Relaxed crystal structures

Sn3WO6 (C2/c), relaxed in HSE06:
{"group": "C2/c", "cell": {"a": 10.734, "b": 6.722, "c": 9.349, "beta": 88.02}, "sites": [["Sn", "8f", 0.141, 0.1184, 0.1503], ["Sn", "4e", 0, 0.4191, 0.75], ["W", "4d", 0.25, 0.25, 0.5], ["O", "8f", 0.1002, 0.2026, 0.6241], ["O", "8f", 0.1851, 0.4826, 0.4104], ["O", "8f", 0.317, 0.419, 0.6379]]}

Sn3WO6 (P-1), relaxed in HSE06:
{"group": "P-1", "cell": {"a": 7.643, "b": 5.537, "c": 9.408, "alpha": 99.5, "beta": 84.19, "gamma": 58.44}, "sites": [["Sn", "2i", 0.0094, 0.3857, 0.1538], ["Sn", "2i", 0.7008, 0.2756, 0.7534], ["Sn", "2i", 0.6028, 1.1356, 0.3919], ["W", "1g", 0, 0.5, 0.5], ["W", "1d", 0.5, 0, 0], ["O", "2i", 0.9477, 0.3431, 0.6504], ["O", "2i", 0.7187, 0.0652, 0.9336], ["O", "2i", 0.701, 0.7565, 0.4965], ["O", "2i", 0.2898, 0.4105, 0.0785], ["O", "2i", 0.9668, 0.8025, 0.6561], ["O", "2i", 0.4271, 0.0253, 0.8143]]}

Sn3WO6 (C2/c), relaxed in HSEsol:
{"group": "C2/c", "cell": {"a": 12.785, "b": 8.006, "c": 13.69, "beta": 111.23}, "sites": [["Sn", "8f", 0.0749, 0.1258, 0.1154], ["Sn", "8f", 0.1623, 0.4356, 0.3745], ["Sn", "8f", 0.1669, 0.1524, 0.8853], ["W", "8f", 0.0763, 0.3688, 0.59], ["O", "8f", 0.0396, 0.1457, 0.5427], ["O", "8f", 0.0436, 0.401, 0.0785], ["O", "8f", 0.0661, 0.358, 0.883], ["O", "8f", 0.1635, 0.3408, 0.7199], ["O", "8f", 0.1836, 0.3896, 0.5313], ["O", "8f", 0.2114, 0.1394, 0.0598]]}

SbB3O6 (C2), relaxed in HSE06:
{"group": "C2", "cell": {"a": 7.011, "b": 5.214, "c": 6.456, "beta": 105.58}, "sites": [["Sb", "2a", 0, 0, 0], ["B", "2b", 0, 0.7608, 0.5], ["B", "4c", 0.2461, 0.5969, 0.3024], ["O", "4c", 0.0939, 0.9318, 0.6869], ["O", "4c", 0.1513, 0.6002, 0.4561], ["O", "4c", 0.1992, 0.735, 0.1161]]}
